Relaxed structures: P63/mmc NiAs(10-10) on Fm-3m Cu(110)

3 cells of NiAs(10-10) on 6 of Cu(110), with [1-213] along [1-1-1]; the film is strained by +1.0% and −0.7% in the plane and +0.0% along its normal. The learned potential PET-MAD placed the film on the substrate, for up to three pairs of terminations. DFT then relaxed up to 6 Å on each side of the interface, with the rest of the substrate held and the rest of the film rigid, and the same atoms of each slab alone.

The interface (24 As, 60 Cu and 24 Ni atoms), relaxed in r2SCAN+rVV10:
108
Lattice="5.0479 3.5694 0 -5.0479 7.1388 0 0 0 38.4" pbc="T T F"
Cu -1.258 1.783 7.405
Cu 1.266 1.783 7.405
Cu -3.782 5.352 7.405
Cu -1.258 5.352 7.405
Cu 1.266 5.352 7.405
Cu -1.258 8.921 7.405
Cu -2.52 3.568 8.54
Cu 0.004 3.568 8.54
Cu 2.528 3.568 8.54
Cu -5.044 7.137 8.54
Cu -2.52 7.137 8.54
Cu 0.004 7.137 8.54
Cu -1.257 1.785 9.838
Cu 1.267 1.785 9.838
Cu -3.781 5.354 9.838
Cu -1.257 5.354 9.838
Cu 1.267 5.354 9.838
Cu -1.257 8.924 9.838
Cu 0.001 0 11.072
Cu -2.523 3.569 11.072
Cu 0.001 3.569 11.072
Cu 2.525 3.569 11.072
Cu -2.523 7.139 11.072
Cu 0.001 7.139 11.072
Cu -1.262 1.785 12.311
Cu 1.262 1.785 12.311
Cu -3.786 5.354 12.311
Cu -1.262 5.354 12.311
Cu 1.262 5.354 12.311
Cu -1.262 8.924 12.311
Cu -2.525 3.583 13.547
Cu -0.002 3.575 13.545
Cu 2.519 3.554 13.567
Cu -2.521 7.144 13.575
Cu 0.003 7.154 13.587
Cu -0.001 10.693 13.567
Cu 1.26 1.772 14.814
Cu 3.78 5.347 14.759
Cu -3.787 5.374 14.846
Cu -1.259 5.379 14.819
Cu 1.262 5.36 14.807
Cu -1.263 8.917 14.872
Cu 0.003 3.575 16.009
Cu 2.49 7.164 16.008
Cu 2.542 3.56 16.08
Cu 5.04 3.568 16.092
Cu -2.519 7.139 16.129
Cu -0.002 7.156 16.147
Cu -1.274 1.821 17.18
Cu 1.315 1.793 17.288
Cu -1.288 5.339 17.309
Cu 1.253 5.285 17.298
Cu 1.196 8.983 17.415
Cu -1.268 8.936 17.464
Cu 2.446 7.038 18.415
Cu 0.024 3.469 18.498
Cu -0.085 0.324 18.621
Cu 0.014 6.952 18.72
Cu -2.509 7.131 18.715
Cu 2.739 4.836 19.322
As 1.992 2.552 19.545
As -1.369 4.926 19.755
As 0.361 9.066 19.869
Ni -0.12 2.371 20.736
Ni 0.694 4.868 20.828
Ni 1.644 7.238 20.821
Ni -1.72 8.317 20.86
Ni 4.067 3.566 21.017
Ni -2.744 6.091 21.156
As 2.838 5.437 21.801
As -0.472 6.634 21.927
As -3.929 7.904 21.901
As 0.29 3.609 22.791
As -1.404 9.499 22.938
As -3.09 4.719 22.962
Ni -1.78 2.999 23.928
Ni 2.397 4.209 23.859
Ni -0.958 5.378 23.916
Ni -4.323 6.577 23.919
Ni 1.529 1.856 23.96
Ni -0.115 7.773 24.012
As -0.544 1.222 24.967
As 1.138 5.981 24.967
As -2.227 7.171 24.967
As 1.98 3.007 25.995
As -1.385 4.197 25.995
As 0.297 8.957 25.995
Ni -0.121 2.419 27.026
Ni 4.079 3.596 27.027
Ni 0.714 4.785 27.027
Ni -2.652 5.975 27.027
Ni 1.562 7.178 27.026
Ni -1.803 8.368 27.026
As 2.821 5.387 27.993
As -0.544 6.577 27.993
As -3.909 7.767 27.993
As 0.296 3.601 29.181
As -3.069 4.791 29.181
As -1.386 9.55 29.181
Ni 1.544 1.773 29.977
Ni -1.821 2.963 29.977
Ni 2.413 4.237 29.973
Ni -0.953 5.426 29.973
Ni -4.318 6.616 29.973
Ni -0.139 7.722 29.977
As -0.544 1.219 31.039
As 1.138 5.979 31.039
As -2.227 7.168 31.039

The strained slab of P63/mmc NiAs(10-10) alone (24 As and 24 Ni atoms), relaxed in r2SCAN+rVV10:
48
Lattice="5.0479 3.5694 0 -5.0479 7.1388 0 0 0 25.6" pbc="T T F"
As 1.995 3.037 7.236
As -1.361 4.321 7.22
As 0.299 8.89 7.219
Ni -0.159 2.508 8.298
Ni 4.148 3.564 8.298
Ni 0.723 4.783 8.298
Ni -2.711 6.002 8.31
Ni 1.648 7.21 8.312
Ni -1.783 8.428 8.298
As 2.831 5.343 9.116
As -0.531 6.605 9.082
As -3.892 7.869 9.116
As 0.302 3.637 10.302
As -3.054 4.822 10.297
As -1.362 9.575 10.301
Ni 1.565 1.847 11.271
Ni -1.799 3.028 11.271
Ni 2.423 4.226 11.27
Ni -0.952 5.425 11.283
Ni -4.31 6.614 11.272
Ni -0.109 7.786 11.283
As -0.53 1.252 12.291
As 1.152 6.011 12.291
As -2.213 7.201 12.291
As 1.994 3.037 13.32
As -1.371 4.227 13.32
As 0.311 8.986 13.32
Ni -0.107 2.448 14.351
Ni 4.093 3.625 14.351
Ni 0.728 4.815 14.351
Ni -2.637 6.005 14.351
Ni 1.576 7.207 14.351
Ni -1.789 8.397 14.351
As 2.835 5.417 15.317
As -0.53 6.607 15.317
As -3.895 7.796 15.317
As 0.31 3.631 16.505
As -3.055 4.821 16.505
As -1.372 9.58 16.505
Ni 1.558 1.803 17.301
Ni -1.807 2.993 17.301
Ni 2.427 4.266 17.297
Ni -0.939 5.456 17.297
Ni -4.304 6.646 17.297
Ni -0.124 7.752 17.301
As -0.53 1.249 18.363
As 1.152 6.008 18.363
As -2.213 7.198 18.363
